Relaxed structures: PbTa on amorphous ZrO2

The learned potential PET-MAD made the oxide and the electrode by melting and quenching. DFT then relaxed the atoms toward forces of 0.1 eV/Å.

A periodic stack of oxide and electrode (O84Pb25Ta25Zr42), relaxed in r2SCAN:
176
Lattice="10.5 0 0 0 10.5 0 0 0 27.5304" pbc="T T T"
O 6.762 5.106 0.04
Zr 3.522 2.27 0.077
Zr 1.112 5.689 0.378
Zr 9.57 9.004 0.648
Zr 10.176 2.014 0.807
O 8.211 7.353 0.788
Zr 6.936 0.732 1.05
O 0.584 3.891 1.081
O 0.406 0.072 1.202
O 5.375 2.359 1.173
O 3.494 10.349 1.195
O 0.38 7.429 1.301
O 8.122 2.503 1.389
O 5.062 7.707 1.371
Zr 6.831 4.088 1.805
O 4.913 5.144 1.844
O 7.867 9.539 1.774
O 2.759 2.353 1.976
O 2.211 5.649 2.237
Zr 7.006 7.697 2.347
Zr 1.981 10.182 2.494
O 7.671 5.676 2.749
O 2.717 8.275 2.739
O 0.03 2.166 2.944
Zr 3.957 6.635 2.944
O 6.03 0.592 2.974
Zr 1.423 3.744 3.13
Zr 4.497 2.116 3.241
O 0.037 5.369 3.442
Zr 1.029 7.183 3.475
O 0.411 9.167 3.498
O 6.102 3.458 3.649
O 2.963 0.612 3.999
O 5.546 7.272 3.97
O 8.633 0.383 4.08
O 3.293 3.656 4.096
O 8.047 7.907 4.056
Zr 8.838 5.872 4.482
O 2.693 6.564 4.755
Zr 9.685 2.056 4.891
O 8.668 3.916 4.884
Zr 6.74 0.399 4.961
O 0.957 3.294 5.128
Zr 9.59 9.367 5.124
O 5.073 1.656 5.217
O 10.274 7.295 5.198
Zr 6.584 3.72 5.647
O 5.231 9.578 5.555
O 7.202 5.835 5.819
Zr 6.37 7.752 5.781
Zr 3.503 0.172 5.881
O 10.443 0.48 5.89
O 7.636 1.929 5.936
Zr 2.877 3.622 6.128
O 7.739 9.299 6.13
O 4.79 4.193 6.308
O 2.476 9.049 6.433
Zr 2.982 7.159 6.718
O 2.867 1.799 6.847
O 4.868 7.256 6.998
O 2.425 5.236 7.474
Pb 7.554 3.515 8.839
Pb 0.189 3.102 9.117
Pb 6.839 0.333 9.222
Pb 4.175 2.516 9.359
Ta 1.982 5.32 9.418
Pb 9.601 6.482 9.549
Pb 3.775 9.864 9.907
Pb 6.702 7.838 10.135
Ta 1.472 8.085 10.069
Ta 1.267 0.819 10.676
Ta 9.496 9.377 10.699
Ta 8.89 1.663 10.841
Ta 3.762 6.96 10.842
Pb 5.97 4.621 11.326
Ta 8.791 4.605 11.595
Ta 3.237 4.027 11.75
Ta 5.423 1.449 12.067
Ta 0.604 3.137 12.244
Ta 1.294 6.024 12.191
Ta 7.519 10.135 12.432
Ta 4.891 9.168 12.549
Ta 1.976 8.863 12.566
Ta 10.271 0.43 12.893
Ta 9.834 7.876 13.037
Pb 7.071 6.973 13.25
Pb 2.695 1.243 13.448
Ta 8.219 2.608 13.41
Ta 3.91 6.529 13.527
Ta 9.911 4.981 14.151
Pb 5.252 3.612 14.395
Ta 2.271 4.338 14.413
Ta 5.593 0.464 14.48
Ta 0.192 2.326 14.939
Ta 1.402 7.006 14.946
Ta 3.437 8.944 15.101
Ta 0.819 9.732 15.153
Pb 8.453 0.173 15.34
Pb 6.226 8.236 15.951
Pb 8.234 3.708 16.302
Pb 9.333 7.095 16.541
Pb 3.641 6.453 16.829
Pb 3.093 0.666 16.911
Pb 0.796 4.466 17.153
Pb 3.845 3.475 17.442
Pb 0.026 1.162 17.753
Pb 1.403 8.474 17.902
Pb 6.502 5.756 17.971
Pb 6.541 1.852 18.103
Pb 8.142 9.634 18.312
Pb 4.749 9.007 18.562
O 6.701 2.863 20.428
O 4.835 5.132 20.753
O 8.658 5.047 20.969
O 5.569 10.357 21.048
Zr 6.794 6.02 21.236
O 1.28 6.81 21.241
O 3.536 1.863 21.344
O 7.242 7.924 21.261
O 8.255 0.913 21.504
O 10.408 2.985 21.52
Zr 0.136 5.143 21.522
Zr 5.079 3.175 21.558
O 2.108 4.345 21.613
O 1.621 0.174 21.836
Zr 8.311 2.854 21.79
Zr 0.994 8.739 21.933
Zr 3.393 6.068 21.97
O 3.156 8.4 21.956
Zr 7.216 9.826 22.062
Zr 3.879 10.285 22.093
Zr 1.728 2.335 22.227
O 9.499 8.956 22.304
O 6.788 4.284 22.594
O 5.33 6.672 22.681
O 5.785 1.999 23.245
O 4.171 4.15 23.181
O 10.299 5.386 23.391
O 5.521 9.599 23.526
O 3.295 0.634 23.886
O 8.815 2.823 23.866
O 2.909 6.262 23.916
O 0.915 8.384 23.939
O 1.62 2.921 24.176
O 7.882 10.364 24.164
Zr 9.351 8.941 24.335
Zr 5.591 7.623 24.404
Zr 6.194 3.807 24.525
O 7.659 7.639 24.506
O 10.386 0.234 24.891
Zr 5.275 0.833 24.924
Zr 3.052 4.312 24.916
Zr 9.869 4.417 25.117
O 7.868 4.943 25.14
O 3.939 8.479 25.242
Zr 8.696 1.4 25.342
O 5.031 5.36 25.324
Zr 1.852 0.528 25.445
Zr 2.139 7.518 25.355
O 4.384 2.774 25.461
O 6.782 2.078 25.694
O 1.403 5.477 25.776
O 9.484 8.28 26.298
O 3.807 0.553 26.354
O 9.772 2.8 26.379
O 1.872 9.289 26.425
Zr 7.948 6.606 26.458
O 5.917 7.415 26.49
O 9.72 5.601 26.816
O 1.617 1.798 26.975
O 5.952 10.205 27.113
O 3.285 4.305 27.161
O 8.771 0.508 27.343
O 3.02 7.017 27.256
Zr 4.182 9.086 27.344
Zr 4.817 5.839 27.421

A periodic stack of oxide and electrode (O84Pb25Ta25Zr42), relaxed in r2SCAN:
176
Lattice="10.5 0 0 0 10.5 0 0 0 27.7465" pbc="T T T"
Zr 6.669 5.99 0.174
O 5.55 10.219 0.244
Zr 6.843 1.437 0.364
Zr 1.812 3.508 0.356
O 2.78 1.662 0.523
Zr 9.13 3.811 0.593
O 0.344 5.131 0.885
O 2.692 6.892 1.23
O 0.082 2.58 1.428
O 10.425 7.734 1.382
Zr 8.856 9.276 1.402
O 7.514 3.241 1.607
O 8.435 5.621 1.686
Zr 1.813 8.913 1.739
O 3.146 3.848 1.886
O 5.54 1.648 2.02
O 5.666 5.547 1.969
O 0.189 10.174 2.028
O 8.216 0.661 2.248
Zr 3.619 1.829 2.506
O 3.233 10.265 2.453
Zr 3.627 5.755 2.653
O 7.848 8.291 2.725
Zr 10.295 6.172 2.795
Zr 10.185 1.375 3.063
Zr 7.2 4.793 3.171
O 1.685 1.93 3.514
O 1.54 5.432 3.625
O 2.08 8.285 3.622
O 4.447 7.308 3.691
O 5.803 10.028 3.724
Zr 6.856 1.337 3.796
O 6.031 3.378 3.935
O 8.706 2.425 4.072
O 9.113 5.085 4.078
Zr 3.958 9.331 4.231
O 10.131 7.499 4.374
O 4.038 1.469 4.528
Zr 7.029 8.559 4.544
O 3.896 4.791 4.567
O 6.884 6.315 4.698
O 8.019 10.325 4.868
O 0.09 0.523 5.027
Zr 2 1.407 5.411
Zr 1.853 4.704 5.535
Zr 1.314 7.912 5.554
O 2.602 9.901 5.621
O 0.5 3.135 5.741
Zr 5.022 3.197 5.747
Zr 4.85 6.434 5.659
O 5.279 8.438 5.747
Zr 8.941 6.213 5.828
O 6.74 2.054 5.887
Zr 8.938 2.757 6.102
O 2.858 6.649 6.106
O 2.976 3.025 6.343
O 0.439 5.993 6.276
O 8.222 8.112 6.256
Zr 9.322 9.997 6.393
O 5.397 4.846 6.739
O 8.489 4.534 6.788
O 0.368 8.905 6.934
O 9.13 1.224 7.36
Pb 6.633 0.49 8.77
Pb 4.609 7.889 9.131
Pb 4.275 2.773 9.696
Pb 1.626 7.595 10.177
Pb 7.492 3.417 10.324
Pb 2.962 10.448 10.415
Pb 8.845 8.113 10.842
Pb 10.053 4.797 11.063
Pb 8.982 0.737 11.186
Pb 6.09 6.329 11.24
Pb 5.87 9.668 11.432
Pb 1.472 2.35 11.757
Pb 2.883 5.178 11.912
Ta 0.837 9.871 12.355
Pb 5.446 2.589 12.526
Ta 0.355 7.125 12.917
Ta 3.617 8.05 12.878
Ta 8.056 5.183 13.511
Ta 8.737 2.513 13.58
Ta 3.591 0.244 13.744
Ta 7.2 7.813 13.77
Ta 5.145 5.691 14.008
Ta 6.53 0.156 14.095
Ta 0.392 4.455 14.06
Ta 9.253 9.857 14.2
Ta 1.518 8.957 14.741
Pb 0.79 1.543 14.831
Ta 2.468 6.278 14.758
Ta 3.521 3.161 14.897
Ta 6.423 3.409 15.142
Ta 9.74 6.948 15.404
Ta 4.593 8.475 15.512
Ta 6.975 6.22 16.033
Ta 9.063 4.229 16.112
Ta 8.227 1.446 16.182
Ta 5.314 1.084 16.302
Ta 7.32 9.174 16.29
Ta 2.784 0.214 16.501
Ta 4.291 5.199 16.631
Pb 1.382 4.594 16.965
Pb 10.14 9.65 17.2
Pb 2.399 7.735 17.567
Pb 6.808 3.875 18.241
Pb 3.693 2.696 18.313
Pb 8.998 6.764 18.33
Pb 5.742 7.319 18.353
Pb 9.994 2.578 18.485
Ta 4.503 9.857 18.505
Pb 7.077 0.64 18.799
Pb 1.589 0.55 19.288
O 4.222 9.796 20.473
O 7.774 8.701 20.71
O 0.662 5.296 20.86
O 5.641 3.126 21.297
O 1.183 8.288 21.269
O 3.396 4.909 21.511
Zr 9.565 8.476 21.468
Zr 6.063 9.306 21.48
O 8.605 3.468 21.557
Zr 2.118 6.396 21.653
O 9.61 10.453 21.774
Zr 2.654 9.703 21.968
Zr 3.868 3.122 22.086
O 8.924 6.505 22.211
O 2.65 1.415 22.27
Zr 9.925 4.711 22.254
O 3.463 7.791 22.443
O 6.864 0.331 22.538
Zr 6.978 3.406 22.745
O 6.254 7.787 22.82
O 4.528 9.932 23.135
Zr 8.748 0.17 23.529
O 1.219 6.177 23.486
O 9.327 8.667 23.565
O 1.407 9.963 23.593
O 5.183 2.57 23.756
O 0.434 3.49 23.762
O 6.129 4.997 23.806
Zr 1.615 1.494 24.037
O 2.984 3.616 24.038
O 8.556 4.554 23.995
Zr 7.823 6.57 23.987
O 7.71 2.054 24.156
Zr 4.641 7.924 24.161
Zr 5.721 0.66 24.391
O 10.128 1.224 24.663
Zr 0.672 8.158 24.783
Zr 1.639 4.778 25.018
O 7.333 10.075 25.034
O 3.954 6.094 25.135
O 9.568 6.706 25.145
Zr 9.227 3.018 25.207
O 2.714 8.253 25.182
Zr 4.806 4.173 25.25
O 6.553 7.387 25.317
O 2.901 1.109 25.419
O 4.893 9.537 25.592
O 1.348 6.389 26.341
O 5.494 1.669 26.372
O 0.404 3.613 26.403
O 0.023 8.665 26.518
O 2.982 4.215 26.624
Zr 6.657 9.001 26.686
O 5.86 4.564 26.849
O 8.513 5.189 26.93
Zr 3.224 7.24 26.925
Zr 3.822 0.34 27.047
O 8.36 2.458 26.971
Zr 9.919 6.73 27.19
O 5.215 7.368 27.509
O 8.017 10.312 27.608
O 8.018 7.721 27.714
O 2.785 9.154 27.677

A periodic stack of oxide and electrode (O84Pb25Ta25Zr42), relaxed in r2SCAN:
176
Lattice="10.5 0 0 0 10.5 0 0 0 27.5328" pbc="T T T"
O 2.661 2.708 0.079
Zr 7.423 9.994 0.127
O 9.122 3.879 0.315
Zr 3.824 4.546 0.293
O 5.468 5.814 0.258
Zr 7.305 2.68 0.396
O 1.478 8.705 0.525
O 5.209 2.858 0.57
O 0.599 1.299 0.887
O 9.469 9.448 0.867
O 2.579 6.003 0.98
O 5.874 0.534 1.199
O 8.37 1.155 1.212
O 3.086 0.337 1.284
O 7.805 6.403 1.321
Zr 5.817 7.303 1.625
O 0.939 3.827 1.748
O 10.486 6.375 1.726
O 4.379 8.676 1.861
O 7.142 8.874 2.1
Zr 2.285 2.148 2.19
O 7.281 3.629 2.253
Zr 2.241 9.187 2.326
O 3.626 4.043 2.382
Zr 9.36 4.374 2.422
Zr 9.792 0.582 2.536
Zr 8.977 7.716 2.55
Zr 1.957 5.367 2.985
Zr 5.517 3.029 3.123
Zr 5.236 10.276 3.091
O 1.416 0.522 3.153
O 0.02 9.023 3.202
O 4.041 1.542 3.251
O 9.738 2.55 3.327
O 2.212 7.39 3.333
O 5.712 6.675 3.463
O 8.539 5.836 3.553
O 6.446 1.36 3.833
O 0.237 4.902 4.122
O 3.47 9.616 4.096
O 8.847 0.168 4.261
O 2.024 2.828 4.265
O 8.534 7.959 4.648
O 5.465 3.931 4.846
O 6.114 9.498 4.848
O 2.806 5.514 4.89
Zr 2.418 0.706 5.086
Zr 6.231 7.464 5.172
Zr 0.148 3.044 5.338
Zr 2.59 7.623 5.315
Zr 9.316 6.037 5.397
Zr 10.102 9.365 5.44
Zr 7.362 0.48 5.574
O 0.422 1.057 5.665
O 0.369 7.291 5.778
O 1.699 9.401 5.896
Zr 3.284 3.8 6.034
O 8.978 4.097 6.018
O 4.452 7.534 6.003
O 3.596 1.777 6.215
O 7.286 6.081 6.243
Zr 6.617 4.058 6.513
O 7.066 2.144 6.595
O 1.428 3.777 6.7
O 8.62 9.826 6.688
O 4.784 4.313 7.289
Pb 4.714 0.541 8.587
Pb 3.452 7.836 9.034
Pb 7.205 8.891 9.188
Pb 1.761 0.265 9.308
Pb 10.46 5.902 9.425
Pb 5.625 3.526 9.794
Pb 0.388 3.03 10.699
Pb 2.884 4.867 10.758
Pb 5.671 6.698 10.848
Pb 9.044 0.341 10.901
Pb 1.051 8.142 11.246
Ta 3.423 1.988 11.283
Pb 5.976 0.651 11.397
Pb 8.588 7.163 11.64
Ta 3.733 9.262 11.75
Pb 7.851 3.825 11.925
Ta 1.356 0.473 12.283
Ta 3.723 6.705 13.054
Ta 6.557 8.907 13.21
Ta 9.892 2.256 13.543
Ta 2.216 3.125 13.454
Ta 5.04 3.14 13.601
Ta 9.583 9.821 13.75
Ta 3.779 0.496 13.831
Pb 0.906 5.679 13.758
Ta 7.335 1.11 13.864
Ta 6.358 6.276 13.898
Ta 1.821 8.725 14.152
Ta 9.141 7.221 14.685
Pb 8.165 4.124 15.045
Ta 1.12 0.884 15.056
Ta 3.749 5.148 15.185
Ta 4.587 8.274 15.155
Ta 7.514 8.966 15.788
Ta 5.652 0.616 15.911
Ta 8.919 1.116 16.033
Ta 3.294 2.393 16.014
Ta 5.722 3.337 16.333
Ta 10.478 9.105 16.392
Pb 0.523 3.624 16.509
Ta 3.002 10.024 16.573
Pb 2.216 7.149 16.942
Pb 6.111 6.279 16.986
Pb 9.4 6.486 17.578
Pb 0.905 0.879 18.185
Pb 5.316 9.147 18.249
Pb 3.277 4.357 18.252
Pb 7.192 1.681 18.382
Ta 4.346 1.507 18.486
Pb 8.546 9.424 18.687
O 4.377 1.618 20.533
O 1.552 6.776 20.536
O 4.074 4.837 21.011
O 2.299 10.099 21.031
O 6.94 3.795 21.092
O 9.911 8.89 21.285
Zr 4.291 9.998 21.271
Zr 5.024 3.284 21.594
O 4.395 8.007 21.631
O 0.611 2.065 21.719
Zr 3.145 6.485 21.663
Zr 0.603 0.039 21.83
O 9.679 5.21 21.765
Zr 0.202 7.065 21.92
O 6.208 10.022 22.108
O 7.041 6.926 22.184
Zr 7.993 9.066 22.27
Zr 7.745 4.954 22.366
Zr 0.254 3.666 22.734
O 1.486 5.376 22.899
O 1.737 7.951 22.968
O 9.006 0.184 23.086
O 3.876 0.176 23.241
O 4.004 2.913 23.319
O 6.05 4.57 23.427
O 9.286 7.656 23.421
O 8.984 3.324 23.647
O 3.938 6.095 23.587
O 1.31 0.083 23.7
Zr 5.727 7.072 23.767
O 6.657 1.671 23.932
O 7.087 8.909 24.185
Zr 2.669 1.512 24.31
O 1.503 3.208 24.349
Zr 5.559 10.343 24.415
O 4.446 8.524 24.517
Zr 8.62 1.419 24.655
Zr 2.504 5.15 24.722
Zr 2.351 8.768 24.682
Zr 5.625 3.245 24.877
O 7.211 6.431 24.987
Zr 8.804 8.065 25.312
O 4.445 1.59 25.422
O 2.384 6.954 25.695
O 0.428 8.54 25.73
O 4.062 4.345 25.764
O 10.31 1.709 25.946
O 8.901 10.064 25.915
O 2.419 0.062 25.97
O 6.958 3.989 26.253
O 7.313 1.385 26.357
O 1.28 4.835 26.477
O 9.52 6.476 26.48
O 5.52 10.004 26.453
Zr 7.596 5.838 26.948
Zr 0.284 10.252 26.933
O 7.356 8.059 26.956
Zr 0.533 3.125 27.265
Zr 0.942 6.827 27.331
Zr 4.328 0.899 27.399

A periodic stack of oxide and electrode (O84Pb25Ta25Zr42), relaxed in r2SCAN:
176
Lattice="10.5 0 0 0 10.5 0 0 0 27.229" pbc="T T T"
O 5.756 3.393 0.072
Zr 7.364 4.882 0.137
Zr 6.949 8.285 0.084
Zr 3.254 9.154 0.062
O 7.802 10.137 0.147
O 8.301 2.677 0.217
Zr 6.505 1.386 0.359
Zr 3.887 5.556 0.41
O 1.892 5.738 0.615
O 10.135 0.995 1.012
O 8.03 6.854 1.097
O 0.246 3.463 1.217
O 3.68 7.549 1.243
O 10.057 8.869 1.476
O 2.329 10.113 1.52
O 3.183 3.838 1.698
O 4.981 1.063 1.852
O 10.46 6.23 1.965
O 6.018 8.767 2.022
O 7.702 4.205 2.084
O 5.252 5.723 2.068
Zr 9.029 2.582 2.235
O 7.443 1.255 2.274
Zr 1.289 4.702 2.362
Zr 0.649 10.446 2.526
Zr 3.7 2.225 2.875
Zr 4.657 7.486 3.011
Zr 9.308 7.585 2.967
Zr 6.278 10.436 3.356
O 1.918 1.433 3.472
Zr 6.467 4.853 3.519
O 10.089 3.857 3.622
O 9.816 1.239 3.659
O 2.763 6.856 3.765
O 5.023 3.425 3.892
O 7.839 6.374 3.89
O 7.969 9.025 3.956
O 0.171 9.135 4.086
O 2.242 3.949 4.233
O 4.735 0.94 4.529
O 5.277 8.88 4.503
O 10.317 6.639 4.648
O 5.277 6.223 4.683
Zr 0.627 2.479 4.91
O 7.457 3.757 4.969
O 7.279 0.829 5.06
Zr 1.599 7.657 5.19
Zr 3.573 5.075 5.338
Zr 9.089 10.386 5.327
Zr 9.1 5.097 5.359
Zr 7.066 7.733 5.565
Zr 5.883 2.424 5.669
O 2.667 9.222 5.846
O 0.033 0.991 6.094
O 10.372 3.847 6.176
Zr 4.458 9.894 6.235
O 2.376 6.259 6.332
O 4.72 3.889 6.402
O 7.889 6.209 6.472
O 8.359 8.998 6.617
O 5.846 8.579 6.994
O 5.056 1.166 7.108
Pb 2.907 3.393 8.424
Ta 7.119 9.279 8.535
Pb 10.168 3.877 8.644
Pb 9.543 7.168 8.798
Pb 6.638 3.75 9
Ta 5.484 1.02 9.135
Pb 8.838 1.144 9.095
Pb 4.879 6.066 9.382
Pb 1.94 7.801 9.598
Pb 2.442 0.565 9.727
Ta 4.798 8.905 10.182
Ta 7.577 7.718 10.923
Pb 1.428 4.674 11.044
Ta 10.186 9.5 11.045
Ta 4.02 3.278 11.225
Pb 8.594 4.95 11.171
Ta 7.269 10.368 11.233
Ta 6.772 2.513 11.776
Ta 4.653 0.595 11.93
Ta 3.587 6.669 12.07
Ta 2.545 9.221 12.158
Ta 5.784 5.067 12.38
Ta 0.141 7.355 12.518
Pb 9.524 1.558 12.632
Ta 2.194 1.525 12.751
Ta 5.663 8.506 12.868
Ta 8.547 9.185 13.369
Ta 2.958 4.552 13.611
Ta 7.853 6.461 13.736
Ta 6.671 0.663 14.004
Ta 4.646 2.597 14.08
Ta 0.702 9.927 14.069
Pb 0.047 4.913 14.449
Ta 3.847 10.075 14.534
Pb 7.405 3.662 14.652
Ta 5.013 6.319 14.746
Pb 2.27 7.465 14.7
Ta 9.763 7.767 15.294
Ta 6.62 8.568 15.457
Pb 2.081 1.759 15.91
Pb 8.857 0.086 16.194
Pb 3.446 4.519 16.749
Pb 5.266 0.582 16.883
Pb 9.6 3.026 16.959
Pb 7.632 6.131 17.034
Pb 1.373 9.35 17.164
Pb 0.437 5.97 17.421
Pb 4.307 7.764 17.351
Pb 6.16 3.4 17.567
Pb 7.369 8.923 18.312
O 0.27 2.446 20.636
O 5.146 6.65 20.561
O 0.156 9.433 20.581
O 7.022 1.64 20.701
O 7.517 5.083 20.807
O 2.678 0.685 20.976
O 10.481 6.034 20.985
O 5.416 9.575 21.048
O 4.621 3.709 21.247
O 2.645 7.602 21.21
Zr 7.253 10.209 21.199
Zr 0.51 0.688 21.527
Zr 6.671 3.368 21.473
Zr 0 4.172 21.621
Zr 3.757 5.835 21.641
Zr 6.855 6.693 21.595
Zr 0.601 7.857 21.612
O 8.068 8.368 21.914
Zr 3.596 9.498 21.851
Zr 3.241 2.384 22.006
O 2.149 4.283 21.967
O 9.092 0.591 22.266
O 8.605 3.513 22.584
O 1.724 9.358 22.891
O 5.4 5.855 22.955
O 1.423 1.79 23.082
O 3.991 0.698 23.216
O 6.836 10.279 23.331
O 6.293 2.67 23.362
O 0.165 4.689 23.596
O 2.929 6.409 23.574
O 7.902 6.434 23.585
O 10.376 7.9 23.587
O 4.411 8.566 23.609
Zr 8.095 1.47 23.855
O 3.505 3.17 23.921
Zr 8.417 8.519 24.012
Zr 8.731 4.764 24.346
Zr 2.04 4.704 24.368
Zr 1.912 8.083 24.595
Zr 5.031 6.818 24.783
Zr 5.199 10.24 24.752
Zr 2.366 1.38 24.879
O 8.996 10.3 24.888
O 9.215 2.719 24.972
O 6.507 8.359 25.135
Zr 5.28 3.176 25.151
O 6.952 4.469 25.316
O 2.926 9.892 25.339
O 1.117 6.247 25.435
O 6.625 1.33 25.486
O 4.058 4.927 25.636
O 1.576 3.217 25.743
O 4.187 1.555 25.831
O 0.683 0.816 25.955
O 3.511 7.463 25.954
O 8.97 8.002 26.156
O 9.281 5.126 26.415
O 1.049 8.557 26.525
Zr 10.348 2.565 26.635
O 5.881 6.416 26.789
O 5.174 9.749 26.846
Zr 9.814 9.888 26.759
Zr 0.04 6.719 27.12

A periodic stack of oxide and electrode (O84Pb25Ta25Zr42), relaxed in r2SCAN:
176
Lattice="10.5 0 0 0 10.5 0 0 0 27.2164" pbc="T T T"
Zr 2.73 8.099 0.134
Zr 2.441 2.647 0.179
Zr 10.289 0.171 0.493
Zr 7.923 3.174 0.612
Zr 10.3 5.534 0.575
O 3.759 4.189 0.761
O 1.545 6.6 0.936
O 3.858 1.346 1.107
O 4.175 6.693 1.096
O 6.32 9.898 1.064
O 1.287 4.009 1.416
O 1.266 1.392 1.631
O 6.814 7.35 1.552
O 3.557 9.198 1.633
O 9.173 1.582 1.742
O 6.444 4.539 1.672
O 9.067 9.359 1.722
O 6.654 1.966 1.823
O 9.101 4.333 1.974
Zr 2.8 5.37 2.141
O 9.737 6.746 2.335
Zr 5.078 8.093 2.491
Zr 7.599 0.198 2.587
Zr 2.895 0.479 2.673
Zr 7.849 5.98 2.769
Zr 0.179 2.758 2.908
Zr 5.897 3.227 3.299
O 1.298 9.358 3.363
O 4.028 4.375 3.499
O 3.376 6.96 3.545
Zr 9.979 8.394 3.526
O 4.401 1.786 3.691
O 6.279 9.329 3.694
O 5.983 6.667 3.775
O 1.032 4.464 3.866
O 1.889 1.831 4.036
O 7.507 4.339 4.103
O 3.812 9.815 4.082
O 8.845 9.99 4.232
O 6.847 1.42 4.276
O 8.367 7.293 4.415
O 9.859 1.965 4.619
O 0.777 7.227 5.009
Zr 2.47 8.47 4.967
Zr 5.172 0.399 5.13
Zr 3.32 3.103 5.213
Zr 4.614 5.907 5.151
Zr 6.751 8.052 5.384
O 5.34 3.889 5.458
Zr 0.799 5.223 5.65
O 4.534 7.947 5.704
Zr 8.33 0.935 5.828
Zr 0.938 1.211 5.918
O 2.891 5.23 5.915
Zr 7.543 4.439 6.131
O 1.863 9.938 6.089
O 3.937 1.478 6.219
O 6.755 9.984 6.222
O 1.537 3.1 6.332
O 9.45 4.955 6.272
O 6.445 6.226 6.326
O 7.593 2.562 6.68
O 9.893 0.638 6.969
Pb 3.54 3.263 8.733
Pb 9.928 8.615 9.229
Pb 7.679 0.697 9.504
Pb 2.502 8.142 9.75
Pb 6.795 3.834 9.88
Pb 1.401 5.28 9.961
Pb 2.341 0.916 10.526
Pb 8.353 6.37 10.473
Pb 10.01 2.784 10.728
Pb 5.337 7.116 10.79
Pb 5.277 10.224 11.096
Pb 3.701 3.634 11.629
Pb 9.625 10.397 11.847
Ta 0.255 7.305 12.15
Pb 6.749 2.254 12.432
Ta 2.981 6.512 12.643
Ta 2.333 9.207 12.655
Ta 0.73 4.422 12.852
Ta 8.582 4.692 13.035
Ta 1.504 1.661 13.638
Ta 4.26 1.159 13.679
Pb 8.13 7.594 13.709
Ta 4.787 8.746 13.689
Pb 5.692 5.506 13.875
Ta 9.28 2.23 14.166
Ta 3 4.241 14.363
Ta 10.45 9.442 14.376
Ta 0.432 6.592 14.839
Pb 7.787 0.002 15.258
Ta 6.288 2.563 15.318
Ta 2.47 9.934 15.305
Ta 3.428 7.123 15.364
Ta 0.472 3.918 15.569
Ta 8.198 5.202 15.694
Ta 6.211 7.799 16
Ta 3.216 2.136 16.059
Ta 5.101 0.022 16.159
Ta 0.343 0.958 16.329
Ta 8.963 8.081 16.635
Pb 4.927 4.895 16.856
Ta 1.122 8.236 16.974
Pb 8.623 2.701 17.294
Ta 10.276 5.872 17.834
Pb 3.855 8.387 17.997
Pb 1.474 3.2 18.13
Ta 2.344 0.376 18.235
Pb 5.379 1.973 18.385
Pb 7.355 6.209 18.494
Pb 6.853 9.424 18.555
Pb 10.074 9.847 18.885
O 0.038 5.878 19.767
O 2.576 0.564 20.236
Zr 2.041 2.417 20.931
O 2.146 4.51 20.957
O 7.537 1.191 21.086
O 3.625 7.594 21.134
O 7.429 7.389 21.178
O 8.76 4.366 21.348
O 5.401 5.16 21.26
O 5.043 10.321 21.336
O 0.156 2.694 21.396
Zr 0.164 5.078 21.628
O 1.161 9.164 21.576
Zr 3.16 9.421 21.559
Zr 3.599 5.71 21.654
Zr 6.868 9.218 21.691
Zr 7.229 5.603 21.938
Zr 5.667 1.609 22.112
Zr 8.731 2.37 22.064
O 3.734 2.487 22.087
O 6.923 3.224 22.642
O 8.77 9.343 22.604
O 1.457 6.622 22.772
Zr 0.007 8.313 22.838
O 9.398 6.407 23.003
O 5.72 8.2 23.087
O 6.744 0.243 23.303
O 0.806 4.184 23.509
O 3.482 4.969 23.543
O 3.293 9.548 23.634
O 9.312 1.452 23.901
O 1.83 1.63 23.878
O 6.872 5.58 23.949
O 5.238 2.116 24.093
Zr 3.415 2.957 24.191
O 8.782 3.917 24.425
O 0.453 9.39 24.428
Zr 8.264 10.182 24.443
Zr 1.847 5.74 24.561
Zr 6.657 3.547 24.713
Zr 4.875 8.419 24.8
Zr 10.499 2.942 24.932
Zr 8.602 6.087 24.986
O 8.296 8.131 25.036
Zr 2.046 10.495 25.055
O 3.124 7.159 25.516
O 4.898 4.249 25.563
O 2.019 3.817 25.69
O 0.152 5.864 25.688
O 6.312 9.757 25.665
O 3.537 1.65 25.9
O 5.903 7.228 26.24
O 3.786 9.645 26.203
O 0.784 1.39 26.281
O 6.787 2.055 26.348
O 7.29 4.677 26.457
O 8.77 10.279 26.502
Zr 5.289 0.686 26.846
O 9.738 3.549 26.848
Zr 5.405 5.375 27.119
O 8.742 6.7 27.105
Zr 7.543 8.439 27.064
O 1.234 9.398 27.085
